Relaxed surfaces of Ti6GaC4 (Cmcm)

Miller indices refer to the conventional cell with roughly a = 3.1 Å, b = 10.4 Å, c = 16.4 Å. A slab's termination, or an adsorbate's site, needn't be the most stable one. Unless it was free, the lattice is the bulk crystal's, which may come from another functional.

A (001) slab (8 C, 2 Ga and 12 Ti atoms), relaxed in RPBE with the first 16 atoms held:
22
Lattice="3.1463 0 0 1.5731 5.2189 0 0 0 29.4846" pbc="T T F"
Ga 3.146 1.566 5.878
Ti 1.573 3.73 6.277
Ti 1.573 0.389 7.775
C 1.573 4.269 8.246
Ti 3.146 2.871 8.974
C 1.573 1.447 9.561
Ti 0 0 10.221
C 3.146 3.772 10.881
Ti 1.573 2.359 11.491
C 3.146 0.953 12.225
Ti 3.146 4.858 12.643
Ti 3.146 1.462 14.342
Ga 1.573 3.552 14.342
Ti 3.146 4.858 16.041
C 3.146 0.953 16.459
Ti 1.573 2.359 17.193
C 3.146 3.776 17.816
Ti 3.146 0.029 18.444
C 1.573 1.45 19.172
Ti 3.146 2.884 19.689
C 1.573 4.299 20.493
Ti 1.573 0.333 20.886

A (001) slab with CO added as an adsorbate (17 C, 4 Ga, 1 O and 24 Ti atoms), relaxed in RPBE with the first 32 atoms held:
46
Lattice="1.5731 5.2189 0 -6.2925 0 0 0 0 29.4846" pbc="T T F"
Ga -3.146 1.566 5.878
Ga 0 1.566 5.878
Ti -4.719 3.73 6.277
Ti -1.573 3.73 6.277
Ti -4.719 0.389 7.775
Ti -1.573 0.389 7.775
C -4.719 4.269 8.246
C -1.573 4.269 8.246
Ti -3.146 2.871 8.974
Ti 0 2.871 8.974
C -4.719 1.447 9.561
C -1.573 1.447 9.561
Ti -3.146 0 10.221
Ti 0 0 10.221
C -3.146 3.772 10.881
C 0 3.772 10.881
Ti -4.719 2.359 11.491
Ti -1.573 2.359 11.491
C -3.146 0.953 12.225
C 0 0.953 12.225
Ti -3.146 4.858 12.643
Ti 0 4.858 12.643
Ti -3.146 1.462 14.342
Ti 0 1.462 14.342
Ga -4.719 3.552 14.342
Ga -1.573 3.552 14.342
Ti -3.146 4.858 16.041
Ti 0 4.858 16.041
C -3.146 0.953 16.459
C 0 0.953 16.459
Ti -4.719 2.359 17.193
Ti -1.573 2.359 17.193
C -3.152 3.774 17.809
C 0.002 3.785 17.805
Ti -3.143 0.025 18.432
Ti 0.002 0.046 18.491
C -4.721 1.458 19.161
C -1.568 1.455 19.177
Ti -3.151 2.876 19.7
Ti -0.002 2.921 19.67
C -1.584 4.232 20.398
C -4.748 4.309 20.494
Ti -4.62 0.328 20.929
Ti -1.669 0.321 20.936
C -3.251 1.225 22.192
O -2.162 1.371 22.761

A (001) slab with CO added as an adsorbate (17 C, 4 Ga, 1 O and 24 Ti atoms), relaxed in RPBE with the first 32 atoms held:
46
Lattice="1.5731 5.2189 0 -6.2925 0 0 0 0 29.4846" pbc="T T F"
Ga -3.146 1.566 5.878
Ga 0 1.566 5.878
Ti -4.719 3.73 6.277
Ti -1.573 3.73 6.277
Ti -4.719 0.389 7.775
Ti -1.573 0.389 7.775
C -4.719 4.269 8.246
C -1.573 4.269 8.246
Ti -3.146 2.871 8.974
Ti 0 2.871 8.974
C -4.719 1.447 9.561
C -1.573 1.447 9.561
Ti -3.146 0 10.221
Ti 0 0 10.221
C -3.146 3.772 10.881
C 0 3.772 10.881
Ti -4.719 2.359 11.491
Ti -1.573 2.359 11.491
C -3.146 0.953 12.225
C 0 0.953 12.225
Ti -3.146 4.858 12.643
Ti 0 4.858 12.643
Ti -3.146 1.462 14.342
Ti 0 1.462 14.342
Ga -4.719 3.552 14.342
Ga -1.573 3.552 14.342
Ti -3.146 4.858 16.041
Ti 0 4.858 16.041
C -3.146 0.953 16.459
C 0 0.953 16.459
Ti -4.719 2.359 17.193
Ti -1.573 2.359 17.193
C -3.139 3.776 17.809
C -0.004 3.789 17.807
Ti -3.155 0.015 18.432
Ti -0.006 0.018 18.447
C -1.574 1.425 19.058
C -4.71 1.422 19.181
Ti -3.164 2.836 19.715
Ti 0.064 2.881 19.713
C -4.727 4.344 20.467
C -1.573 4.192 20.819
Ti -4.824 0.347 20.926
Ti -1.577 0.553 20.872
C -1.628 2.831 21.294
O -0.527 2.114 21.77

A (001) slab with CO added as an adsorbate (17 C, 4 Ga, 1 O and 24 Ti atoms), relaxed in RPBE with the first 34 atoms held:
46
Lattice="1.5731 5.2189 0 -6.2925 0 0 0 0 29.4846" pbc="T T F"
Ti -4.719 0.33 6.102
Ti -1.573 0.33 6.102
C -4.719 4.296 6.496
C -1.573 4.296 6.496
Ti -3.146 2.883 7.301
Ti 0 2.883 7.301
C -4.719 1.447 7.816
C -1.573 1.447 7.816
Ti -3.146 0.027 8.544
Ti 0 0.027 8.544
C -3.146 3.772 9.181
C 0 3.772 9.181
Ti -4.719 2.359 9.791
Ti -1.573 2.359 9.791
C -3.146 0.953 10.525
C 0 0.953 10.525
Ti -3.146 4.858 10.943
Ti 0 4.858 10.943
Ti -3.146 1.462 12.643
Ti 0 1.462 12.643
Ga -4.719 3.552 12.643
Ga -1.573 3.552 12.643
Ti -3.146 4.858 14.342
Ti 0 4.858 14.342
C -3.146 0.953 14.76
C 0 0.953 14.76
Ti -4.719 2.359 15.494
Ti -1.573 2.359 15.494
C -3.146 3.772 16.104
C 0 3.772 16.104
Ti -3.146 0 16.764
Ti 0 0 16.764
C -4.719 1.447 17.423
C -1.573 1.447 17.423
Ti -3.146 2.866 18.007
Ti 0.004 2.866 18.013
C -1.564 4.27 18.734
C -4.723 4.269 18.761
Ti -4.714 0.374 19.206
Ti -1.579 0.375 19.206
Ti -1.6 3.645 20.749
Ti -4.665 3.797 20.853
Ga 0.02 1.595 20.97
Ga -3.211 1.514 21.142
C -0.161 4.003 22.08
O 0.862 4.264 22.748
